Relaxed structures: Fm-3m YSe(100) on Pmmn Cu3Ge(001)

4 cells of YSe(100) on 3 of Cu3Ge(001), with [011] along [100]; the film is strained by +2.4% and −3.6% in the plane and +0.4% along its normal. The learned potential PET-MAD placed the film on the substrate, for up to three pairs of terminations. DFT then relaxed up to 6 Å on each side of the interface, with the rest of the substrate held and the rest of the film rigid, and the same atoms of each slab alone.

The interface (54 Cu, 18 Ge, 20 Se and 20 Y atoms), relaxed in r2SCAN+rVV10:
112
Lattice="4.1576 0 0 0 15.6545 0 0 0 40.32" pbc="T T F"
Ge 2.078 0.001 6.997
Ge 2.078 5.219 6.997
Ge 2.078 10.437 6.997
Cu 2.078 2.61 7.093
Cu 2.078 7.828 7.093
Cu 2.078 13.046 7.093
Cu 0 1.285 7.677
Cu 0 3.938 7.679
Cu 0 6.503 7.677
Cu 0 9.156 7.679
Cu 0 11.721 7.677
Cu 0 14.374 7.679
Cu 2.078 1.285 9.229
Cu 2.078 3.937 9.228
Cu 2.078 6.503 9.229
Cu 2.078 9.155 9.228
Cu 2.078 11.721 9.229
Cu 2.078 14.373 9.228
Cu 4.156 0.004 9.931
Ge 0.001 2.612 9.888
Cu 4.156 5.222 9.931
Ge 0.001 7.83 9.888
Cu 4.156 10.44 9.931
Ge 0.001 13.048 9.888
Cu 2.079 2.609 11.406
Cu 2.079 7.827 11.406
Cu 2.079 13.046 11.406
Ge 2.08 -0.001 11.486
Ge 2.08 5.217 11.486
Ge 2.08 10.436 11.486
Cu 0 1.298 12.161
Cu 0 3.92 12.161
Cu 0 6.516 12.161
Cu 0 9.138 12.161
Cu 0 11.734 12.161
Cu 0 14.357 12.161
Cu 2.079 1.311 13.639
Cu 2.079 3.907 13.639
Cu 2.079 6.529 13.639
Cu 2.079 9.125 13.639
Cu 2.079 11.747 13.639
Cu 2.079 14.343 13.639
Ge 0 7.835 14.342
Ge 0 13.037 14.341
Cu 0 0.017 14.383
Ge 0 2.609 14.365
Cu 0 5.202 14.383
Cu 0 10.436 14.409
Ge 2.079 0.027 15.898
Cu 2.079 2.609 15.935
Ge 2.079 5.192 15.896
Cu 2.079 7.857 15.915
Cu 2.079 13.016 15.914
Ge 2.079 10.436 16.038
Cu 0 6.508 16.565
Cu 0 9.106 16.622
Cu 0 11.767 16.619
Cu 0 14.364 16.562
Cu 0 1.289 16.655
Cu 0 3.93 16.655
Cu 2.079 6.482 18.068
Cu 2.079 14.389 18.067
Cu 2.079 1.265 18.216
Cu 2.079 3.954 18.21
Cu 2.079 9.097 18.356
Cu 2.079 11.778 18.351
Ge 0 2.609 18.768
Ge 0 7.775 18.793
Cu 0 10.438 18.757
Ge 0 13.099 18.793
Cu 0 5.24 18.897
Cu 0 15.631 18.891
Y 2.078 2.624 20.88
Y 2.078 6.62 20.933
Y 2.078 14.286 20.935
Y 2.078 10.453 21.027
Se 4.157 0.587 21.72
Se 4.157 4.661 21.715
Se 4.157 8.537 21.87
Se 4.156 12.369 21.871
Se 2.078 2.625 24.466
Se 2.078 6.539 24.506
Se 2.078 10.453 24.52
Se 2.078 14.365 24.507
Y 4.157 0.667 24.596
Y 4.157 4.583 24.594
Y 4.156 8.49 24.666
Y 4.157 12.415 24.668
Se 4.156 0.668 27.468
Y 2.077 2.625 27.468
Se 4.156 4.582 27.468
Y 2.077 6.539 27.468
Se 4.156 8.496 27.468
Y 2.077 10.453 27.468
Se 4.156 12.409 27.468
Y 2.077 14.366 27.468
Se 2.076 2.623 30.262
Se 2.076 6.536 30.262
Se 2.076 10.45 30.262
Se 2.076 14.363 30.262
Y 4.156 0.664 30.409
Y 4.156 4.577 30.409
Y 4.156 8.491 30.409
Y 4.156 12.405 30.409
Y 2.076 2.623 32.989
Y 2.076 6.537 32.989
Y 2.076 10.451 32.989
Y 2.076 14.364 32.989
Se 4.154 0.668 33.391
Se 4.154 4.581 33.391
Se 4.154 8.495 33.391
Se 4.154 12.409 33.391

The strained slab of Fm-3m YSe(100) alone (20 Se and 20 Y atoms), relaxed in r2SCAN+rVV10:
40
Lattice="4.1576 0 0 0 15.6545 0 0 0 25.6" pbc="T T F"
Se 0.007 0.667 6.83
Se 0.007 4.581 6.83
Se 0.007 8.494 6.83
Se 0.007 12.408 6.83
Y 2.086 2.624 7.283
Y 2.086 6.537 7.283
Y 2.086 10.451 7.283
Y 2.086 14.365 7.283
Y 0.008 0.666 9.819
Y 0.008 4.58 9.819
Y 0.008 8.493 9.818
Y 0.008 12.407 9.818
Se 2.087 2.623 10.013
Se 2.087 6.536 10.013
Se 2.087 10.45 10.013
Se 2.087 14.364 10.013
Se 0.009 0.668 12.807
Y 2.088 2.625 12.807
Se 0.009 4.582 12.807
Y 2.088 6.539 12.807
Se 0.009 8.495 12.807
Y 2.088 10.452 12.807
Se 0.009 12.409 12.807
Y 2.088 14.366 12.807
Se 2.087 2.622 15.6
Se 2.087 6.536 15.6
Se 2.087 10.45 15.6
Se 2.087 14.363 15.6
Y 0.009 0.664 15.748
Y 0.009 4.577 15.748
Y 0.009 8.491 15.748
Y 0.009 12.405 15.748
Y 2.086 2.623 18.327
Y 2.086 6.537 18.327
Y 2.086 10.45 18.327
Y 2.086 14.364 18.327
Se 0.007 0.667 18.729
Se 0.007 4.581 18.729
Se 0.007 8.495 18.729
Se 0.007 12.408 18.729

The interface (54 Cu, 18 Ge, 20 Se and 20 Y atoms), relaxed in r2SCAN+rVV10:
112
Lattice="4.1576 0 0 0 15.6545 0 0 0 40.32" pbc="T T F"
Cu 2.078 1.308 7.162
Cu 2.078 3.911 7.162
Cu 2.078 6.526 7.162
Cu 2.078 9.129 7.162
Cu 2.078 11.744 7.162
Cu 2.078 14.347 7.162
Ge 4.157 2.611 7.515
Ge 4.157 7.829 7.515
Ge 4.157 13.047 7.515
Cu 0.001 0.002 7.676
Cu 0.001 5.22 7.676
Cu 0.001 10.438 7.676
Ge 2.078 0 9.304
Cu 2.076 2.61 9.312
Ge 2.078 5.218 9.304
Cu 2.076 7.828 9.312
Ge 2.078 10.436 9.304
Cu 2.076 13.046 9.312
Cu 4.156 1.315 9.926
Cu 4.154 3.904 9.925
Cu 4.156 6.533 9.926
Cu 4.154 9.122 9.925
Cu 4.156 11.751 9.926
Cu 4.154 14.34 9.925
Cu 2.078 1.303 11.474
Cu 2.077 3.916 11.473
Cu 2.078 6.521 11.474
Cu 2.077 9.134 11.473
Cu 2.078 11.739 11.474
Cu 2.077 14.352 11.473
Ge 0 2.609 12.142
Ge 0 7.827 12.142
Ge 0 13.045 12.142
Cu 0 0 12.184
Cu 0 5.218 12.184
Cu 0 10.436 12.184
Ge 2.079 0 13.712
Cu 2.079 2.609 13.67
Ge 2.079 5.218 13.712
Cu 2.079 7.827 13.67
Ge 2.079 10.436 13.712
Cu 2.079 13.045 13.67
Cu 0 1.293 14.388
Cu 0 3.926 14.389
Cu 0 6.514 14.415
Cu 0 9.142 14.411
Cu 0 11.731 14.412
Cu 0 14.358 14.414
Cu 2.079 1.311 15.915
Cu 2.079 3.909 15.917
Cu 2.079 9.138 15.928
Cu 2.079 11.736 15.93
Cu 2.079 6.526 15.965
Cu 2.079 14.347 15.964
Cu 0 0.061 16.601
Ge 0.001 2.609 16.564
Cu 0 5.159 16.603
Ge 0.001 7.87 16.581
Cu 0.001 10.436 16.647
Ge 0.001 13.002 16.583
Ge 2.081 0.018 18.236
Cu 2.08 2.607 18.168
Ge 2.081 5.201 18.245
Cu 2.082 7.895 18.228
Ge 2.081 10.437 18.227
Cu 2.081 12.982 18.233
Cu 0.003 6.537 18.656
Cu 0.002 14.34 18.655
Cu 0.001 3.896 18.938
Cu 0.001 1.319 18.953
Cu 0.003 9.13 19.027
Cu 0.002 11.745 19.021
Y 2.083 6.559 20.881
Y 2.083 14.349 20.879
Y 2.083 2.629 21.032
Y 2.083 10.454 21.114
Se 0.004 0.657 21.548
Se 0.004 4.597 21.549
Se 0.004 8.499 21.569
Se 0.004 12.409 21.567
Se 2.084 2.628 24.23
Se 2.084 6.54 24.242
Se 2.084 10.455 24.25
Se 2.084 14.37 24.242
Y 0.005 0.676 24.415
Y 0.005 4.579 24.414
Y 0.005 8.496 24.427
Y 0.005 12.414 24.426
Se 0.005 0.671 27.23
Y 2.084 2.628 27.23
Se 0.005 4.585 27.23
Y 2.084 6.542 27.23
Se 0.005 8.498 27.23
Y 2.084 10.455 27.23
Se 0.005 12.412 27.23
Y 2.084 14.369 27.23
Se 2.083 2.625 30.023
Se 2.083 6.539 30.023
Se 2.083 10.452 30.023
Se 2.083 14.366 30.023
Y 0.005 0.667 30.171
Y 0.005 4.58 30.171
Y 0.005 8.494 30.171
Y 0.005 12.407 30.171
Y 2.083 2.626 32.751
Y 2.083 6.54 32.751
Y 2.083 10.454 32.751
Y 2.083 14.367 32.751
Se 0.004 0.67 33.153
Se 0.004 4.584 33.153
Se 0.004 8.498 33.153
Se 0.004 12.411 33.153
